Relaxed structures from a DFT study of SiH2N(CH3)2 adsorbed on Si-terminated IrSi(011) (axes b < a < c)

They can include metastable forms and reference structures, such as a clean host or a free molecule. Learned potentials proposed many of the starting structures, and made any amorphous part.

A slab (C2H8Ir48NSi49), relaxed in rev-vdW-DF2 with the first 48 atoms held:
108
Lattice="13.176 0 0 -5.5698 11.9409 0 0 0 25" pbc="T T F"
Si 6.923 2.416 6
Si -0.296 2.818 6
Si 2.237 5.401 6
Si 8.194 5.803 6
Si -2.449 8.386 6
Si 3.507 8.788 6
Si 6.04 11.371 6
Si -1.179 11.774 6
Ir 0.398 0.6 6.788
Ir 4.62 2.107 6.788
Ir 8.888 3.585 6.788
Ir -0.066 5.092 6.788
Ir 4.201 6.571 6.788
Ir 8.423 8.078 6.788
Ir -0.485 9.556 6.788
Ir 3.737 11.063 6.788
Ir 6.696 0.194 7.05
Ir 10.963 1.672 7.05
Ir 2.009 3.179 7.05
Ir 6.277 4.657 7.05
Ir -2.677 6.164 7.05
Ir 1.59 7.643 7.05
Ir 5.812 9.15 7.05
Ir -3.096 10.628 7.05
Si 2.703 0.961 7.837
Si 8.66 1.364 7.837
Si 11.193 3.947 7.837
Si 3.973 4.349 7.837
Si 6.506 6.932 7.837
Si -0.713 7.334 7.837
Si 1.82 9.917 7.837
Si 7.777 10.319 7.837
Si 12.434 0.724 8.916
Si 5.215 1.126 8.916
Si 7.747 3.709 8.916
Si 0.528 4.111 8.916
Si 3.061 6.694 8.916
Si 9.018 7.096 8.916
Si -1.625 9.68 8.916
Si 4.331 10.082 8.916
Ir 10.131 0.415 9.704
Ir 1.222 1.894 9.704
Ir 5.444 3.401 9.704
Ir 9.712 4.879 9.704
Ir 0.758 6.386 9.704
Ir 5.025 7.864 9.704
Ir -3.929 9.371 9.704
Ir 0.339 10.849 9.704
Ir 7.525 1.504 9.915
Ir -1.377 2.976 9.914
Ir 2.844 4.489 9.912
Ir 7.103 5.966 9.918
Ir -1.854 7.47 9.909
Ir 2.427 8.955 9.934
Ir 6.645 10.46 9.919
Ir -2.257 11.934 9.915
Si 3.525 2.271 10.733
Si 9.508 2.656 10.748
Si -1.187 5.27 10.731
Si 0.115 8.635 10.707
Si 2.626 11.243 10.737
Si -4.548 11.603 10.744
Si 4.782 5.648 10.828
Si 7.322 8.239 10.751
Si 1.47 5.477 11.848
Si 0.12 2.125 11.871
Si 6.153 2.511 11.872
Si 8.604 5.136 11.884
Si 3.958 8.116 11.856
Si -3.21 8.461 11.889
Si -0.755 11.096 11.879
Si 5.275 11.465 11.884
Ir 6.855 0.303 12.605
Ir 10.991 1.859 12.605
Ir 2.182 3.277 12.559
Ir 6.274 4.86 12.611
Ir -2.505 6.251 12.627
Ir 1.677 7.8 12.597
Ir 5.975 9.243 12.613
Ir -3.049 10.798 12.591
Ir -0.47 4.319 12.738
Ir 4.205 1.339 12.804
Ir 8.378 2.891 12.805
Ir 8.018 7.319 12.819
Ir -0.96 8.814 12.795
Ir 3.324 10.307 12.78
Ir 7.514 11.836 12.814
Ir 3.681 5.88 13.155
Si 9.113 0.643 13.405
Si 1.882 1.06 13.418
Si 4.448 3.597 13.423
Si 10.364 4.048 13.419
Si 8.243 9.602 13.409
Si 0.975 10.037 13.394
Si -0.27 6.578 13.524
Si 5.728 7.048 13.471
Si 2.225 7.066 14.719
H 3.112 5.622 14.838
H 0.922 4.375 15.275
N 0.516 6.461 15.317
H -0.082 8.458 15.77
H 2.712 7.845 15.897
C 0.485 5.119 15.956
H -0.558 4.838 16.171
C -0.095 7.463 16.236
H -1.143 7.185 16.428
H 1.057 5.147 16.897
H 0.463 7.49 17.184

A slab (C2H8Ir48NSi49), relaxed in rev-vdW-DF2 with the first 48 atoms held:
108
Lattice="13.176 0 0 -5.5698 11.9409 0 0 0 25" pbc="T T F"
Si 6.923 2.416 6
Si -0.296 2.818 6
Si 2.237 5.401 6
Si 8.194 5.803 6
Si -2.449 8.386 6
Si 3.507 8.788 6
Si 6.04 11.371 6
Si -1.179 11.774 6
Ir 0.398 0.6 6.788
Ir 4.62 2.107 6.788
Ir 8.888 3.585 6.788
Ir -0.066 5.092 6.788
Ir 4.201 6.571 6.788
Ir 8.423 8.078 6.788
Ir -0.485 9.556 6.788
Ir 3.737 11.063 6.788
Ir 6.696 0.194 7.05
Ir 10.963 1.672 7.05
Ir 2.009 3.179 7.05
Ir 6.277 4.657 7.05
Ir -2.677 6.164 7.05
Ir 1.59 7.643 7.05
Ir 5.812 9.15 7.05
Ir -3.096 10.628 7.05
Si 2.703 0.961 7.837
Si 8.66 1.364 7.837
Si 11.193 3.947 7.837
Si 3.973 4.349 7.837
Si 6.506 6.932 7.837
Si -0.713 7.334 7.837
Si 1.82 9.917 7.837
Si 7.777 10.319 7.837
Si 12.434 0.724 8.916
Si 5.215 1.126 8.916
Si 7.747 3.709 8.916
Si 0.528 4.111 8.916
Si 3.061 6.694 8.916
Si 9.018 7.096 8.916
Si -1.625 9.68 8.916
Si 4.331 10.082 8.916
Ir 10.131 0.415 9.704
Ir 1.222 1.894 9.704
Ir 5.444 3.401 9.704
Ir 9.712 4.879 9.704
Ir 0.758 6.386 9.704
Ir 5.025 7.864 9.704
Ir -3.929 9.371 9.704
Ir 0.339 10.849 9.704
Ir 7.53 1.503 9.912
Ir -1.386 2.98 9.918
Ir 2.832 4.485 9.909
Ir 7.113 5.969 9.934
Ir -1.844 7.475 9.919
Ir 2.429 8.949 9.915
Ir 6.641 10.459 9.915
Ir -2.26 11.932 9.914
Si 3.499 2.284 10.731
Si 4.801 5.65 10.706
Si 7.312 8.258 10.737
Si 0.139 8.618 10.744
Si 2.642 11.226 10.733
Si -4.552 11.611 10.748
Si 9.468 2.662 10.828
Si -1.168 5.253 10.75
Si 6.156 2.491 11.848
Si 0.114 2.15 11.884
Si 8.644 5.13 11.856
Si 1.476 5.475 11.889
Si 3.93 8.11 11.879
Si -3.215 8.479 11.884
Si -0.764 11.08 11.871
Si 5.269 11.466 11.872
Ir 6.868 0.291 12.559
Ir 10.96 1.874 12.611
Ir 2.18 3.265 12.626
Ir 6.363 4.813 12.596
Ir -2.515 6.257 12.613
Ir 1.637 7.812 12.591
Ir 5.971 9.258 12.604
Ir -3.069 10.814 12.605
Ir 4.215 1.333 12.737
Ir -0.472 4.333 12.819
Ir 3.726 5.827 12.793
Ir 8.01 7.321 12.779
Ir -0.976 8.85 12.814
Ir 3.321 10.294 12.804
Ir 7.494 11.846 12.805
Ir 8.367 2.893 13.156
Si 9.135 0.61 13.424
Si 1.874 1.062 13.419
Si -0.247 6.616 13.409
Si 5.661 7.051 13.393
Si 8.229 9.598 13.404
Si 0.999 10.014 13.419
Si 4.415 3.592 13.523
Si 10.413 4.062 13.47
Si 6.91 4.078 14.718
H 7.799 2.634 14.839
H 5.609 1.391 15.28
N 5.201 3.476 15.316
H 4.604 5.474 15.765
H 7.399 4.857 15.894
C 5.168 2.135 15.957
H 4.125 1.853 16.168
C 4.588 4.479 16.233
H 3.541 4.202 16.423
H 5.736 2.167 16.901
H 5.145 4.507 17.181

A slab (C2H8Ir48NSi49), relaxed in rev-vdW-DF2 with the first 48 atoms held:
108
Lattice="13.176 0 0 -5.5698 11.9409 0 0 0 25" pbc="T T F"
Si 6.923 2.416 6
Si -0.296 2.818 6
Si 2.237 5.401 6
Si 8.194 5.803 6
Si -2.449 8.386 6
Si 3.507 8.788 6
Si 6.04 11.371 6
Si -1.179 11.774 6
Ir 0.398 0.6 6.788
Ir 4.62 2.107 6.788
Ir 8.888 3.585 6.788
Ir -0.066 5.092 6.788
Ir 4.201 6.571 6.788
Ir 8.423 8.078 6.788
Ir -0.485 9.556 6.788
Ir 3.737 11.063 6.788
Ir 6.696 0.194 7.05
Ir 10.963 1.672 7.05
Ir 2.009 3.179 7.05
Ir 6.277 4.657 7.05
Ir -2.677 6.164 7.05
Ir 1.59 7.643 7.05
Ir 5.812 9.15 7.05
Ir -3.096 10.628 7.05
Si 2.703 0.961 7.837
Si 8.66 1.364 7.837
Si 11.193 3.947 7.837
Si 3.973 4.349 7.837
Si 6.506 6.932 7.837
Si -0.713 7.334 7.837
Si 1.82 9.917 7.837
Si 7.777 10.319 7.837
Si 12.434 0.724 8.916
Si 5.215 1.126 8.916
Si 7.747 3.709 8.916
Si 0.528 4.111 8.916
Si 3.061 6.694 8.916
Si 9.018 7.096 8.916
Si -1.625 9.68 8.916
Si 4.331 10.082 8.916
Ir 10.131 0.415 9.704
Ir 1.222 1.894 9.704
Ir 5.444 3.401 9.704
Ir 9.712 4.879 9.704
Ir 0.758 6.386 9.704
Ir 5.025 7.864 9.704
Ir -3.929 9.371 9.704
Ir 0.339 10.849 9.704
Ir 7.523 1.502 9.908
Ir 2.838 4.49 9.879
Ir 7.109 5.961 9.914
Ir -1.854 7.472 9.908
Ir 2.426 8.946 9.925
Ir -2.259 11.929 9.915
Ir -1.376 3.009 9.973
Ir 6.665 10.482 9.958
Si 3.536 2.269 10.71
Si 9.475 2.672 10.72
Si 4.814 5.629 10.737
Si 7.314 8.242 10.743
Si 0.125 8.618 10.732
Si 2.625 11.224 10.725
Si -4.529 11.605 10.748
Si -1.169 5.267 10.772
Si 0.111 2.114 11.796
Si 6.114 2.476 11.88
Si 8.57 5.106 11.864
Si 1.411 5.425 11.877
Si 3.892 8.075 11.882
Si -3.263 8.452 11.884
Si -0.827 11.059 11.885
Si 5.207 11.394 11.866
Ir 6.813 0.249 12.547
Ir 2.162 3.253 12.46
Ir 10.936 1.742 12.602
Ir 6.278 4.808 12.59
Ir -2.499 6.202 12.56
Ir 1.561 7.749 12.59
Ir 5.95 9.214 12.605
Ir -3.144 10.811 12.618
Ir 4.168 1.304 12.781
Ir 8.356 2.844 12.801
Ir 3.665 5.837 12.788
Ir 7.993 7.287 12.793
Ir -1.033 8.82 12.785
Ir 3.265 10.246 12.78
Ir 7.427 11.873 12.835
Ir -0.559 4.107 13.176
Si 9.035 0.588 13.418
Si 4.387 3.589 13.391
Si -0.314 6.569 13.402
Si 5.641 6.995 13.412
Si 8.184 9.586 13.427
Si 0.943 9.974 13.393
Si 1.892 1.074 13.538
Si 10.249 4.053 13.467
Si -0.606 1.954 14.419
H -0.072 4.501 14.663
N 1.18 1.551 15.224
H 1.937 3.53 15.276
H -5.08 11.529 15.681
H 11.894 1.86 15.758
C 1.805 2.679 15.954
C 1.03 0.409 16.169
H 2.788 2.372 16.344
H 2.024 0.052 16.477
H 1.155 2.969 16.795
H 0.466 0.739 17.053

A slab (C2H8Ir48NSi49), relaxed in rev-vdW-DF2 with the first 48 atoms held:
108
Lattice="13.176 0 0 -5.5698 11.9409 0 0 0 25" pbc="T T F"
Si 6.923 2.416 6
Si -0.296 2.818 6
Si 2.237 5.401 6
Si 8.194 5.803 6
Si -2.449 8.386 6
Si 3.507 8.788 6
Si 6.04 11.371 6
Si -1.179 11.774 6
Ir 0.398 0.6 6.788
Ir 4.62 2.107 6.788
Ir 8.888 3.585 6.788
Ir -0.066 5.092 6.788
Ir 4.201 6.571 6.788
Ir 8.423 8.078 6.788
Ir -0.485 9.556 6.788
Ir 3.737 11.063 6.788
Ir 6.696 0.194 7.05
Ir 10.963 1.672 7.05
Ir 2.009 3.179 7.05
Ir 6.277 4.657 7.05
Ir -2.677 6.164 7.05
Ir 1.59 7.643 7.05
Ir 5.812 9.15 7.05
Ir -3.096 10.628 7.05
Si 2.703 0.961 7.837
Si 8.66 1.364 7.837
Si 11.193 3.947 7.837
Si 3.973 4.349 7.837
Si 6.506 6.932 7.837
Si -0.713 7.334 7.837
Si 1.82 9.917 7.837
Si 7.777 10.319 7.837
Si 12.434 0.724 8.916
Si 5.215 1.126 8.916
Si 7.747 3.709 8.916
Si 0.528 4.111 8.916
Si 3.061 6.694 8.916
Si 9.018 7.096 8.916
Si -1.625 9.68 8.916
Si 4.331 10.082 8.916
Ir 10.131 0.415 9.704
Ir 1.222 1.894 9.704
Ir 5.444 3.401 9.704
Ir 9.712 4.879 9.704
Ir 0.758 6.386 9.704
Ir 5.025 7.864 9.704
Ir -3.929 9.371 9.704
Ir 0.339 10.849 9.704
Ir 7.524 1.505 9.912
Ir -1.374 2.985 9.92
Ir 7.118 5.96 9.905
Ir -1.847 7.473 9.914
Ir 2.427 8.948 9.912
Ir 6.641 10.459 9.916
Ir -2.262 11.927 9.906
Ir 2.835 4.481 9.957
Si 3.532 2.264 10.716
Si 9.502 2.653 10.744
Si 4.849 5.626 10.72
Si 7.315 8.243 10.743
Si 0.132 8.624 10.746
Si 2.627 11.23 10.74
Si -4.554 11.606 10.73
Si -1.178 5.26 10.752
Si 0.102 2.156 11.876
Si 6.128 2.516 11.894
Si 8.603 5.126 11.882
Si 1.432 5.488 11.863
Si 3.913 8.121 11.883
Si -3.233 8.455 11.882
Si -0.773 11.095 11.878
Si 5.247 11.453 11.881
Ir 6.835 0.296 12.585
Ir 10.977 1.848 12.587
Ir 6.299 4.837 12.59
Ir -2.524 6.251 12.6
Ir 1.607 7.821 12.588
Ir 5.96 9.243 12.595
Ir -3.077 10.79 12.573
Ir 2.119 3.308 12.739
Ir 3.679 5.85 12.73
Ir 4.19 1.363 12.769
Ir 8.369 2.88 12.812
Ir -0.503 4.338 12.841
Ir 7.999 7.313 12.799
Ir -0.997 8.853 12.809
Ir 3.307 10.307 12.804
Ir 7.489 11.832 12.789
Si 9.094 0.646 13.414
Si 1.868 1.022 13.353
Si 10.342 4.038 13.428
Si -0.275 6.625 13.427
Si 5.65 7.015 13.391
Si 8.217 9.59 13.406
Si 0.977 10.018 13.415
Si 4.454 3.641 13.55
Si 2.119 3.818 15.013
N 4.003 3.646 15.429
H 1.845 5.207 15.492
H 3.963 1.521 15.567
H 4.237 5.736 15.721
H 1.519 2.877 16.018
C 4.362 2.381 16.124
H 5.457 2.287 16.173
H 5.635 4.742 16.235
C 4.535 4.796 16.203
H 3.941 2.387 17.141
H 4.132 4.769 17.228

A slab (C2H8Ir48NSi49), relaxed in rev-vdW-DF2 with the first 48 atoms held:
108
Lattice="13.176 0 0 -5.5698 11.9409 0 0 0 25" pbc="T T F"
Si 6.923 2.416 6
Si -0.296 2.818 6
Si 2.237 5.401 6
Si 8.194 5.803 6
Si -2.449 8.386 6
Si 3.507 8.788 6
Si 6.04 11.371 6
Si -1.179 11.774 6
Ir 0.398 0.6 6.788
Ir 4.62 2.107 6.788
Ir 8.888 3.585 6.788
Ir -0.066 5.092 6.788
Ir 4.201 6.571 6.788
Ir 8.423 8.078 6.788
Ir -0.485 9.556 6.788
Ir 3.737 11.063 6.788
Ir 6.696 0.194 7.05
Ir 10.963 1.672 7.05
Ir 2.009 3.179 7.05
Ir 6.277 4.657 7.05
Ir -2.677 6.164 7.05
Ir 1.59 7.643 7.05
Ir 5.812 9.15 7.05
Ir -3.096 10.628 7.05
Si 2.703 0.961 7.837
Si 8.66 1.364 7.837
Si 11.193 3.947 7.837
Si 3.973 4.349 7.837
Si 6.506 6.932 7.837
Si -0.713 7.334 7.837
Si 1.82 9.917 7.837
Si 7.777 10.319 7.837
Si 12.434 0.724 8.916
Si 5.215 1.126 8.916
Si 7.747 3.709 8.916
Si 0.528 4.111 8.916
Si 3.061 6.694 8.916
Si 9.018 7.096 8.916
Si -1.625 9.68 8.916
Si 4.331 10.082 8.916
Ir 10.131 0.415 9.704
Ir 1.222 1.894 9.704
Ir 5.444 3.401 9.704
Ir 9.712 4.879 9.704
Ir 0.758 6.386 9.704
Ir 5.025 7.864 9.704
Ir -3.929 9.371 9.704
Ir 0.339 10.849 9.704
Ir 7.524 1.502 9.914
Ir -1.374 2.984 9.925
Ir 7.108 5.958 9.912
Ir -1.846 7.471 9.91
Ir 2.418 8.945 9.945
Ir 6.644 10.463 9.922
Ir -2.258 11.931 9.913
Ir 2.848 4.495 9.967
Si 3.532 2.269 10.721
Si 9.503 2.652 10.743
Si -1.173 5.258 10.739
Si 7.32 8.24 10.736
Si 0.126 8.628 10.734
Si 2.626 11.235 10.74
Si -4.545 11.606 10.73
Si 4.824 5.641 10.775
Si 1.455 5.493 11.827
Si 0.105 2.136 11.875
Si 6.14 2.494 11.856
Si 8.579 5.11 11.873
Si 3.912 8.091 11.871
Si -3.226 8.457 11.879
Si -0.761 11.082 11.876
Si 5.245 11.448 11.878
Ir 6.842 0.29 12.6
Ir 10.976 1.85 12.593
Ir 6.261 4.838 12.594
Ir -2.533 6.239 12.574
Ir 5.955 9.223 12.585
Ir -3.07 10.787 12.586
Ir 2.115 3.267 12.723
Ir 1.633 7.785 12.729
Ir 4.195 1.342 12.764
Ir 8.361 2.875 12.807
Ir -0.487 4.336 12.817
Ir 8.001 7.301 12.79
Ir -0.979 8.842 12.801
Ir 3.311 10.297 12.785
Ir 7.486 11.816 12.78
Ir 3.658 5.824 13.057
Si 9.1 0.633 13.416
Si 1.858 1.015 13.387
Si 10.341 4.036 13.415
Si -0.306 6.608 13.416
Si 5.687 7.025 13.444
Si 8.219 9.58 13.4
Si 0.981 10.022 13.431
Si 4.576 3.526 13.608
H 2.663 6.993 13.977
Si 2.495 4.478 14.675
N 4.028 3.635 15.474
H 3.279 1.648 15.578
H 1.659 4.905 15.843
H 4.94 5.52 15.826
C 3.831 2.36 16.202
C 4.828 4.552 16.326
H 4.808 1.918 16.45
H 5.825 4.119 16.5
H 3.269 2.55 17.131
H 4.317 4.694 17.291
